Relaxed structures from a DFT study of the ligand transfer F* + Al(CH3)3 → CH3* + AlF(CH3)2, which hands CH3 to a top Si atom (originally bonded to 3 O and 1 F) on amorphous SiO2 with 4.1 F per nm²

They can include metastable forms and reference structures, such as a clean host or a free molecule. Learned potentials proposed many of the starting structures, and made any amorphous part.

A slab (AlC3F6H15O54Si29), relaxed in r2SCAN+rVV10 with the first 43 atoms held:
108
Lattice="12.0481 0 0 -0.1842 12.0409 0 0 0 27.5" pbc="T T F"
H 6.495 8.504 6
H 1.397 2.37 6.221
H 5.891 4.253 6.189
H 11.44 11.547 6.235
O 0.269 11.591 6.618
O 0.771 2.226 6.933
O 8.161 3.645 7.092
H 10.633 4.226 7.212
Si 6.606 3.958 7.436
Si 6.571 8.685 7.449
Si 0.771 0.764 7.654
O 7.192 10.182 7.743
H 2.94 4.14 7.884
Si 9.444 3.98 8.027
O 5.941 2.668 8.148
O 7.549 7.546 8.092
O 5.076 8.57 8.086
O 2.237 0.405 8.21
O 6.488 5.182 8.481
O 9.145 0.083 8.704
O 11.695 0.874 8.784
O 9.067 5.368 8.81
O 3.884 10.753 8.875
O 9.703 2.679 8.951
Si 7.654 6.183 8.968
Si 7.948 10.878 9
Si 3.326 0.06 9.347
Si 10.2 1.178 9.301
Si 2.994 4.342 9.335
Si 4.285 9.267 9.312
Si 5.335 2.545 9.649
O 8.806 9.659 9.647
O 4.435 1.199 9.654
O 2.707 5.875 9.705
O 2.968 8.441 9.835
O 4.384 3.811 9.963
O 1.833 3.47 10.075
O 6.863 11.426 10.101
O 7.36 6.45 10.524
O 5.329 9.28 10.562
Si 2.962 7.071 10.73
O 2.308 11.819 10.685
O 6.532 2.605 10.753
O 10.301 1.1 10.918
Si 9.237 9.621 11.227
O 11.582 3.34 11.374
O 4.437 6.925 11.378
Si 1.147 3.297 11.519
O 8.937 3.235 11.629
O 9.223 8.064 11.608
O 10.679 10.254 11.594
Si 7.016 11.509 11.711
Si 10.338 2.443 11.847
O 1.738 7.096 11.787
Si 7.985 7.059 11.888
Si 5.263 8.244 11.857
Si 7.552 2.476 11.968
O 7.842 0.887 12.123
O 1.626 1.891 12.134
O 8.089 10.369 12.108
Si 2.109 0.348 12.16
O 1.545 4.549 12.466
O 6.701 7.854 12.482
O 5.61 11.35 12.484
O 11.439 6.127 12.672
O 0.69 11.509 12.735
Si 1.011 6.042 12.785
O 8.696 6.005 12.888
O 4.355 8.856 13.038
Si 11.346 10.736 13.005
O 3.429 0.305 13.101
O 10.456 2.072 13.407
O 7.025 2.946 13.419
Si 10.135 6.085 13.646
Si 4.667 11.878 13.709
O 10.249 11.583 13.848
O 11.663 9.418 13.896
H 4.886 4.546 13.951
H 4.102 6.087 14.094
O 1.457 6.422 14.284
O 5.672 0.986 14.488
Si 9.962 0.957 14.466
F 10.222 4.769 14.504
O 10.189 7.353 14.644
Si 4.214 9.128 14.616
Si 6.984 1.908 14.674
C 4.692 5.359 14.661
O 8.375 1.071 14.796
H 2.222 3.104 14.831
O 4.37 10.718 14.796
H 5.653 5.825 14.891
O 2.785 8.602 15.136
Si 11.112 8.572 15.157
F 5.346 8.414 15.435
Si 1.744 7.434 15.488
F 10.724 1.19 15.815
C 2.294 3.376 15.889
F 6.779 2.741 15.985
O 0.348 8.05 15.996
F 10.242 9.467 16.102
H 1.32 3.786 16.178
Al 3.766 4.626 16.244
H 2.406 2.448 16.459
F 2.379 6.545 16.645
C 4.557 4.785 18.017
H 5.299 3.997 18.184
H 5.078 5.736 18.155
H 3.816 4.694 18.817

A slab (AlC3F6H15O54Si29), relaxed in r2SCAN+rVV10 with the first 43 atoms held:
108
Lattice="12.0481 0 0 -0.1842 12.0409 0 0 0 27.5" pbc="T T F"
H 6.495 8.504 6
H 1.397 2.37 6.221
H 5.891 4.253 6.189
H 11.44 11.547 6.235
O 0.269 11.591 6.618
O 0.771 2.226 6.933
O 8.161 3.645 7.092
H 10.633 4.226 7.212
Si 6.606 3.958 7.436
Si 6.571 8.685 7.449
Si 0.771 0.764 7.654
O 7.192 10.182 7.743
H 2.94 4.14 7.884
Si 9.444 3.98 8.027
O 5.941 2.668 8.148
O 7.549 7.546 8.092
O 5.076 8.57 8.086
O 2.237 0.405 8.21
O 6.488 5.182 8.481
O 9.145 0.083 8.704
O 11.695 0.874 8.784
O 9.067 5.368 8.81
O 3.884 10.753 8.875
O 9.703 2.679 8.951
Si 7.654 6.183 8.968
Si 7.948 10.878 9
Si 3.326 0.06 9.347
Si 10.2 1.178 9.301
Si 2.994 4.342 9.335
Si 4.285 9.267 9.312
Si 5.335 2.545 9.649
O 8.806 9.659 9.647
O 4.435 1.199 9.654
O 2.707 5.875 9.705
O 2.968 8.441 9.835
O 4.384 3.811 9.963
O 1.833 3.47 10.075
O 6.863 11.426 10.101
O 7.36 6.45 10.524
O 5.329 9.28 10.562
Si 2.962 7.071 10.73
O 2.308 11.819 10.685
O 6.532 2.605 10.753
O 10.305 1.105 10.918
Si 9.236 9.624 11.226
O 11.586 3.344 11.377
O 4.438 6.922 11.383
Si 1.151 3.296 11.522
O 8.936 3.238 11.628
O 9.224 8.067 11.61
O 10.677 10.266 11.575
Si 7.018 11.512 11.711
Si 10.338 2.448 11.847
O 1.749 7.085 11.803
Si 7.989 7.058 11.885
Si 5.263 8.247 11.855
Si 7.551 2.478 11.97
O 7.847 0.89 12.118
O 1.633 1.888 12.136
O 8.088 10.369 12.108
Si 2.113 0.344 12.162
O 1.551 4.54 12.479
O 6.699 7.845 12.485
O 5.611 11.358 12.479
O 11.462 6.137 12.732
O 0.689 11.507 12.731
Si 1.036 6.036 12.821
O 8.705 5.993 12.87
O 4.349 8.869 13.021
Si 11.34 10.742 12.989
O 3.428 0.287 13.111
O 10.458 2.082 13.408
O 7.019 2.949 13.419
Si 10.124 6.092 13.661
Si 4.676 11.875 13.714
O 10.245 11.592 13.829
O 11.635 9.416 13.873
O 1.526 6.387 14.319
O 5.674 0.988 14.488
Si 9.96 0.961 14.46
F 10.203 4.786 14.533
O 10.123 7.381 14.632
Si 4.174 9.132 14.598
Si 6.985 1.912 14.679
O 8.375 1.069 14.785
O 4.406 10.707 14.8
O 2.703 8.662 15.046
Si 11.063 8.591 15.136
F 5.238 8.313 15.411
Si 1.717 7.478 15.48
F 10.728 1.186 15.806
F 6.805 2.74 15.991
O 0.292 8.039 15.959
F 10.21 9.505 16.075
F 2.368 6.697 16.708
H 3.984 9.495 17.688
H 2.221 9.644 17.78
H 5.295 6.517 17.956
C 3.104 9.237 18.286
H 4.428 5.186 18.725
Al 2.98 7.325 18.739
C 4.619 6.262 18.778
H 0.449 7.218 19.231
H 3.196 9.814 19.213
H 1.171 5.621 19.434
C 1.337 6.691 19.592
H 5.184 6.429 19.701
H 1.363 6.84 20.676

A slab (CF5H9O54Si29), relaxed in r2SCAN+rVV10 with the first 43 atoms held:
98
Lattice="12.0481 0 0 -0.1842 12.0409 0 0 0 27.5" pbc="T T F"
H 6.495 8.504 6
H 1.397 2.37 6.221
H 5.891 4.253 6.189
H 11.44 11.547 6.235
O 0.269 11.591 6.618
O 0.771 2.226 6.933
O 8.161 3.645 7.092
H 10.633 4.226 7.212
Si 6.606 3.958 7.436
Si 6.571 8.685 7.449
Si 0.771 0.764 7.654
O 7.192 10.182 7.743
H 2.94 4.14 7.884
Si 9.444 3.98 8.027
O 5.941 2.668 8.148
O 7.549 7.546 8.092
O 5.076 8.57 8.086
O 2.237 0.405 8.21
O 6.488 5.182 8.481
O 9.145 0.083 8.704
O 11.695 0.874 8.784
O 9.067 5.368 8.81
O 3.884 10.753 8.875
O 9.703 2.679 8.951
Si 7.654 6.183 8.968
Si 7.948 10.878 9
Si 3.326 0.06 9.347
Si 10.2 1.178 9.301
Si 2.994 4.342 9.335
Si 4.285 9.267 9.312
Si 5.335 2.545 9.649
O 8.806 9.659 9.647
O 4.435 1.199 9.654
O 2.707 5.875 9.705
O 2.968 8.441 9.835
O 4.384 3.811 9.963
O 1.833 3.47 10.075
O 6.863 11.426 10.101
O 7.36 6.45 10.524
O 5.329 9.28 10.562
Si 2.962 7.071 10.73
O 2.308 11.819 10.685
O 6.532 2.605 10.753
O 10.301 1.105 10.918
Si 9.239 9.623 11.225
O 11.587 3.343 11.379
O 4.442 6.918 11.374
Si 1.153 3.303 11.524
O 8.935 3.235 11.632
O 9.224 8.067 11.608
O 10.679 10.266 11.573
Si 7.017 11.507 11.711
Si 10.34 2.448 11.847
O 1.753 7.087 11.804
Si 7.989 7.059 11.885
Si 5.261 8.243 11.853
Si 7.55 2.475 11.969
O 7.842 0.887 12.123
O 1.637 1.894 12.138
O 8.09 10.368 12.108
Si 2.112 0.348 12.16
O 1.554 4.545 12.48
O 6.698 7.845 12.484
O 5.61 11.348 12.479
O 11.467 6.135 12.728
O 0.688 11.516 12.73
Si 1.045 6.045 12.835
O 8.707 5.997 12.873
O 4.34 8.858 13.019
Si 11.346 10.736 12.988
O 3.429 0.291 13.109
O 10.457 2.079 13.409
O 7.016 2.941 13.422
Si 10.134 6.1 13.657
Si 4.671 11.862 13.71
O 10.249 11.585 13.83
O 11.651 9.414 13.865
O 1.529 6.388 14.327
O 5.674 0.972 14.492
Si 9.962 0.953 14.455
F 10.203 4.794 14.535
O 10.134 7.387 14.629
Si 4.153 9.117 14.596
Si 6.985 1.897 14.673
O 8.377 1.061 14.788
O 4.391 10.697 14.796
O 2.707 8.645 15.088
Si 11.1 8.581 15.134
F 5.247 8.322 15.404
Si 1.763 7.404 15.578
F 10.727 1.182 15.806
F 6.8 2.723 15.99
O 0.308 8.027 15.968
F 10.245 9.505 16.07
H 3.444 6.051 16.72
C 2.497 6.517 16.998
H 1.824 5.736 17.354
H 2.689 7.202 17.825
